Relaxed structures: Pm-3n Nb3Te(100) on I-42d ZnGeP2(100)

2 cells of Nb3Te(100) on 1 of ZnGeP2(100), with [010] along [010]; the film is strained by +3.4% and +1.7% in the plane and −1.1% along its normal. The learned potential PET-MAD placed the film on the substrate, for up to three pairs of terminations. DFT then relaxed up to 6 Å on each side of the interface, with the rest of the substrate held and the rest of the film rigid, and the same atoms of each slab alone.

The interface (18 Ge, 30 Nb, 36 P, 10 Te and 18 Zn atoms), relaxed in r2SCAN+rVV10:
112
Lattice="5.4322 0 0 0 10.6814 0 0 0 50.4" pbc="T T F"
Ge 4.985 7.4 6.705
Zn 5.431 2.688 8.077
P 1.627 1.213 8.257
P 3.853 4.242 8.427
P 0.865 7.118 8.638
P 4.692 8.706 8.561
Zn 0.168 0.053 9.735
Ge 2.648 2.666 9.76
Zn 2.79 7.998 9.839
Ge 5.326 5.349 9.9
P 4.062 1.312 11.1
P 1.331 4.012 11.165
P 1.41 9.368 11.214
P 4.026 6.644 11.305
Ge 2.75 0.024 12.54
Zn 5.408 2.644 12.514
Ge 0.008 8.023 12.543
Zn 2.656 5.292 12.591
P 1.381 1.335 13.908
P 4.074 4.005 13.931
P 1.335 6.676 13.908
P 4.074 9.346 13.886
Zn 0 0 15.267
Ge 2.716 2.67 15.267
Ge 0 5.341 15.267
Zn 2.716 8.011 15.267
P 4.051 1.335 16.625
P 1.358 4.005 16.602
P 4.097 6.676 16.625
P 1.358 9.346 16.647
Ge 2.716 0 17.983
Zn 0 2.67 17.983
Zn 2.716 5.341 17.983
Ge 0 8.011 17.983
P 1.381 1.335 19.341
P 1.335 6.676 19.341
P 4.074 9.346 19.318
P 4.074 4.005 19.363
Zn 0 0 20.699
Ge 2.716 2.67 20.699
Ge 0 5.341 20.699
Zn 2.716 8.011 20.699
P 1.358 4.005 22.034
P 4.051 1.335 22.057
P 4.097 6.676 22.057
P 1.358 9.346 22.08
Ge 2.716 0 23.415
Zn 0 2.67 23.415
Zn 2.716 5.341 23.415
Ge 0 8.011 23.415
P 1.381 1.335 24.773
P 4.074 4.005 24.796
P 1.335 6.676 24.773
P 4.074 9.346 24.75
Ge 2.731 2.675 26.119
Ge 5.43 5.345 26.144
Zn 2.704 8.029 26.109
Zn 0.029 10.615 26.153
P 4.048 6.678 27.448
P 3.982 1.252 27.452
P 1.422 4.027 27.512
P 1.339 9.247 27.561
Zn 5.259 2.761 28.586
Ge 2.577 0.053 28.93
Zn 2.916 5.257 28.923
Ge 5.414 7.862 28.914
P 4.246 9.538 30.008
P 4.5 4.059 30.248
Ge 0.047 6.136 30.842
Zn 0.009 0.653 30.899
P 2.474 1.452 31.149
P 2.573 6.723 31.067
Nb 2.414 3.983 31.705
Nb 2.481 9.207 31.825
Nb 1.191 6.488 33.24
Nb 3.907 6.496 33.225
Te 5.26 9.164 33.186
Nb 1.149 1.142 33.271
Nb 3.882 1.156 33.252
Te 5.305 3.78 33.277
Nb 2.611 3.869 34.419
Nb 2.571 9.155 34.467
Te 2.564 1.161 35.805
Nb 5.287 2.489 35.827
Nb 5.293 5.184 35.806
Te 2.574 6.498 35.813
Nb 5.271 7.826 35.796
Nb 5.272 10.499 35.789
Nb 2.563 3.836 37.087
Nb 2.565 9.173 37.089
Nb 1.203 1.161 38.382
Nb 3.931 1.162 38.382
Te 5.283 3.832 38.382
Nb 1.203 6.502 38.382
Nb 3.931 6.503 38.382
Te 5.283 9.172 38.382
Nb 2.566 3.829 39.716
Nb 2.566 9.17 39.716
Te 2.568 1.16 40.872
Te 2.568 6.501 40.872
Nb 5.283 2.492 41.002
Nb 5.282 5.168 41.006
Nb 5.283 7.833 41.002
Nb 5.282 10.509 41.006
Nb 2.574 3.825 42.391
Nb 2.574 9.166 42.391
Nb 1.255 1.158 43.323
Nb 3.872 1.152 43.328
Nb 1.255 6.499 43.323
Nb 3.872 6.492 43.328
Te 5.289 3.822 43.71
Te 5.289 9.163 43.71

The strained slab of Pm-3n Nb3Te(100) alone (30 Nb and 10 Te atoms), relaxed in r2SCAN+rVV10:
40
Lattice="5.4322 0 0 0 10.6814 0 0 0 25.6" pbc="T T F"
Nb 2.559 3.626 7.002
Nb 2.559 9.256 7.003
Te 5.276 3.794 7.974
Te 5.275 9.101 7.974
Nb 1.246 1.106 8.204
Nb 3.873 1.105 8.204
Nb 1.247 6.448 8.214
Nb 3.872 6.447 8.214
Nb 2.559 3.784 9.409
Nb 2.56 9.107 9.41
Te 2.559 1.105 10.73
Nb 5.276 2.445 10.666
Nb 5.275 5.104 10.661
Te 2.559 6.446 10.739
Nb 5.276 7.788 10.661
Nb 5.276 10.446 10.666
Nb 2.559 3.763 12.007
Nb 2.559 9.129 12.007
Nb 1.196 1.105 13.281
Nb 3.924 1.106 13.281
Te 5.275 3.776 13.282
Nb 1.196 6.446 13.281
Nb 3.924 6.447 13.281
Te 5.275 9.116 13.282
Nb 2.559 3.773 14.616
Nb 2.559 9.114 14.616
Te 2.561 1.104 15.772
Te 2.561 6.445 15.772
Nb 5.276 2.436 15.902
Nb 5.275 5.112 15.906
Nb 5.276 7.777 15.902
Nb 5.275 10.453 15.906
Nb 2.567 3.769 17.29
Nb 2.567 9.11 17.29
Nb 1.248 1.102 18.223
Nb 3.865 1.096 18.228
Nb 1.248 6.443 18.223
Nb 3.865 6.436 18.228
Te 5.282 3.766 18.609
Te 5.282 9.107 18.609

The interface (18 Ge, 30 Nb, 36 P, 10 Te and 18 Zn atoms), relaxed in r2SCAN+rVV10:
112
Lattice="5.4322 0 0 0 10.6814 0 0 0 50.4" pbc="T T F"
P 0.943 2.16 6.751
P 4.784 3.75 6.843
Ge 2.767 2.897 8.165
Ge 0.439 5.463 8.212
Zn 0.286 0.52 8.279
Zn 2.168 7.295 8.474
P 1.314 9.345 9.392
P 3.925 1.32 9.47
P 4.154 6.573 9.451
P 1.47 4.04 9.722
Zn 5.408 2.621 10.84
Ge 5.351 8.049 10.794
Ge 2.682 10.638 10.842
Zn 2.788 5.4 10.991
P 1.363 1.303 12.221
P 1.297 6.748 12.215
P 4.054 9.352 12.194
P 4.106 3.991 12.267
Zn 0 0 13.58
Ge 2.716 2.67 13.58
Ge 0 5.341 13.58
Zn 2.716 8.011 13.58
P 4.051 1.335 14.938
P 1.358 4.005 14.915
P 4.097 6.676 14.938
P 1.358 9.346 14.961
Ge 2.716 0 16.296
Zn 0 2.67 16.296
Zn 2.716 5.341 16.296
Ge 0 8.011 16.296
P 4.074 9.346 17.631
P 1.381 1.335 17.654
P 4.074 4.005 17.677
P 1.335 6.676 17.654
Zn 0 0 19.012
Ge 2.716 2.67 19.012
Ge 0 5.341 19.012
Zn 2.716 8.011 19.012
P 1.358 4.005 20.348
P 4.051 1.335 20.37
P 4.097 6.676 20.37
P 1.358 9.346 20.393
Ge 2.716 0 21.728
Zn 0 2.67 21.728
Zn 2.716 5.341 21.728
Ge 0 8.011 21.728
P 1.381 1.335 23.086
P 4.074 4.005 23.109
P 1.335 6.676 23.086
P 4.074 9.346 23.064
Zn 0 0 24.445
Ge 2.716 2.67 24.445
Ge 0 5.341 24.445
Zn 2.716 8.011 24.445
P 4.059 1.353 25.827
P 1.362 3.999 25.768
P 4.082 6.666 25.828
P 1.38 9.355 25.793
Ge 0.058 8.013 27.132
Zn 5.431 2.728 27.176
Zn 2.697 5.275 27.202
Ge 2.702 10.678 27.16
P 1.383 1.366 28.509
P 1.169 6.54 28.528
P 4.099 9.321 28.486
P 4.141 4.057 28.611
Zn 2.942 7.684 29.647
Ge 3.056 2.417 29.811
Zn 0.257 10.408 29.784
Ge 4.77 5.905 29.955
P 1.608 3.882 31.126
P 1.661 9.13 31.157
Nb 1.437 6.327 31.587
Nb 1.692 1.342 31.774
Te 4.349 1.189 33.01
Te 4.347 6.537 33.118
Nb 0.27 3.812 33.243
Nb 0.253 9.22 33.246
Nb 2.975 3.874 33.284
Nb 2.984 9.216 33.273
Nb 1.639 1.181 34.409
Nb 1.612 6.541 34.364
Nb 4.327 2.519 35.711
Nb 4.343 5.2 35.727
Nb 4.347 7.861 35.728
Nb 4.327 10.554 35.701
Te 1.614 3.865 35.761
Te 1.617 9.197 35.763
Nb 1.616 1.201 37.022
Nb 1.625 6.523 37.002
Te 4.336 1.192 38.314
Nb 0.257 3.862 38.314
Nb 2.985 3.863 38.314
Te 4.336 6.533 38.314
Nb 0.257 9.203 38.314
Nb 2.985 9.204 38.314
Nb 1.619 1.19 39.648
Nb 1.619 6.53 39.648
Te 1.621 3.861 40.804
Te 1.621 9.202 40.804
Nb 4.336 2.528 40.938
Nb 4.337 5.193 40.935
Nb 4.336 7.869 40.938
Nb 4.337 10.534 40.935
Nb 1.628 1.185 42.323
Nb 1.628 6.526 42.323
Nb 0.309 3.86 43.255
Nb 2.925 3.853 43.261
Nb 0.309 9.2 43.255
Nb 2.925 9.194 43.261
Te 4.342 1.183 43.642
Te 4.342 6.523 43.642

The interface (18 Ge, 30 Nb, 36 P, 10 Te and 18 Zn atoms), relaxed in r2SCAN+rVV10:
112
Lattice="5.4322 0 0 0 10.6814 0 0 0 50.4" pbc="T T F"
Ge 4.985 7.4 6.652
Zn 5.431 2.688 8.023
P 1.627 1.213 8.204
P 3.853 4.242 8.374
P 4.692 8.706 8.508
P 0.865 7.118 8.585
Zn 0.168 0.053 9.681
Ge 2.648 2.666 9.706
Ge 5.326 5.349 9.846
Zn 2.79 7.998 9.785
P 4.062 1.312 11.046
P 1.331 4.012 11.112
P 1.41 9.368 11.161
P 4.026 6.644 11.251
Ge 2.75 0.024 12.486
Zn 5.408 2.644 12.461
Zn 2.656 5.292 12.538
Ge 0.008 8.023 12.489
P 4.074 9.346 13.832
P 1.381 1.335 13.855
P 4.074 4.005 13.878
P 1.335 6.676 13.855
Zn 0 0 15.213
Ge 2.716 2.67 15.213
Ge 0 5.341 15.213
Zn 2.716 8.011 15.213
P 1.358 4.005 16.548
P 4.051 1.335 16.571
P 4.097 6.676 16.571
P 1.358 9.346 16.594
Ge 2.716 0 17.929
Zn 0 2.67 17.929
Zn 2.716 5.341 17.929
Ge 0 8.011 17.929
P 1.381 1.335 19.287
P 4.074 4.005 19.31
P 1.335 6.676 19.287
P 4.074 9.346 19.264
Zn 0 0 20.645
Ge 2.716 2.67 20.645
Ge 0 5.341 20.645
Zn 2.716 8.011 20.645
P 4.051 1.335 22.003
P 1.358 4.005 21.981
P 4.097 6.676 22.003
P 1.358 9.346 22.026
Ge 2.716 0 23.361
Zn 0 2.67 23.361
Zn 2.716 5.341 23.361
Ge 0 8.011 23.361
P 1.381 1.335 24.72
P 4.074 4.005 24.742
P 1.335 6.676 24.72
P 4.074 9.346 24.697
Zn 2.744 7.983 26.049
Ge 2.724 2.649 26.053
Ge 0.006 5.341 26.088
Zn 0.005 10.677 26.123
P 1.392 3.984 27.395
P 4.111 6.694 27.445
P 1.393 9.275 27.425
P 3.984 1.337 27.502
Zn 5.327 2.778 28.721
Zn 2.661 5.448 28.733
Ge 2.478 0.08 28.839
Ge 5.319 8.146 28.831
P 0.931 1.228 30.124
P 1.141 6.605 30.083
Ge 5.261 4.459 30.54
Zn 5.163 9.811 30.587
P 2.915 4.334 30.977
P 2.876 9.623 30.967
Nb 1.377 2.908 32.278
Nb 1.399 8.22 32.34
Nb 1.38 0.268 32.432
Te 4.119 1.651 32.426
Te 4.141 7.013 32.424
Nb 1.365 5.616 32.457
Nb 4.091 4.312 33.345
Nb 4.068 9.655 33.337
Nb 0.06 1.585 34.93
Nb 2.72 1.591 34.918
Te 1.407 4.231 34.92
Nb 0.042 6.91 34.941
Nb 2.716 6.933 34.913
Te 1.383 9.58 34.919
Nb 4.113 4.258 36.109
Nb 4.099 9.598 36.112
Nb 1.385 0.259 37.472
Te 4.102 1.585 37.472
Nb 1.388 2.911 37.472
Nb 1.385 5.6 37.472
Te 4.102 6.926 37.472
Nb 1.388 8.252 37.472
Nb 4.103 4.256 38.772
Nb 4.103 9.597 38.772
Te 1.386 4.256 40.014
Te 1.386 9.597 40.014
Nb 0.021 1.585 40.11
Nb 2.752 1.586 40.111
Nb 0.021 6.925 40.11
Nb 2.752 6.926 40.111
Nb 4.102 4.253 41.376
Nb 4.102 9.594 41.376
Nb 1.385 0.213 42.558
Nb 1.385 2.957 42.55
Nb 1.385 5.554 42.558
Nb 1.385 8.298 42.55
Te 4.1 1.579 42.837
Te 4.1 6.92 42.837
Nb 4.082 4.249 43.783
Nb 4.082 9.59 43.783

The strained slab of Pm-3n Nb3Te(100) alone (30 Nb and 10 Te atoms), relaxed in r2SCAN+rVV10:
40
Lattice="5.4322 0 0 0 10.6814 0 0 0 25.6" pbc="T T F"
Te 4.069 1.562 7.005
Te 4.069 6.903 7.005
Nb 1.354 0.181 7.376
Nb 1.352 2.949 7.377
Nb 1.354 5.522 7.376
Nb 1.352 8.292 7.376
Nb 4.068 4.234 8.296
Nb 4.068 9.575 8.296
Nb 2.716 1.565 9.71
Nb 5.421 1.565 9.71
Nb 2.716 6.906 9.709
Nb 5.421 6.906 9.709
Te 1.353 4.235 9.806
Te 1.353 9.576 9.806
Nb 4.068 4.236 10.946
Nb 4.068 9.576 10.946
Nb 1.35 0.239 12.31
Te 4.068 1.565 12.309
Nb 1.353 2.891 12.309
Nb 1.35 5.58 12.31
Te 4.068 6.906 12.309
Nb 1.353 8.232 12.309
Nb 4.068 4.236 13.609
Nb 4.068 9.577 13.609
Nb 2.718 1.566 14.948
Nb 5.418 1.565 14.947
Te 1.351 4.237 14.851
Nb 2.718 6.907 14.948
Nb 5.418 6.906 14.947
Te 1.351 9.577 14.851
Nb 4.067 4.234 16.213
Nb 4.067 9.574 16.213
Nb 1.351 0.193 17.395
Nb 1.35 2.937 17.387
Nb 1.351 5.534 17.395
Nb 1.35 8.278 17.387
Te 4.065 1.56 17.675
Te 4.065 6.9 17.675
Nb 4.047 4.229 18.621
Nb 4.047 9.57 18.621
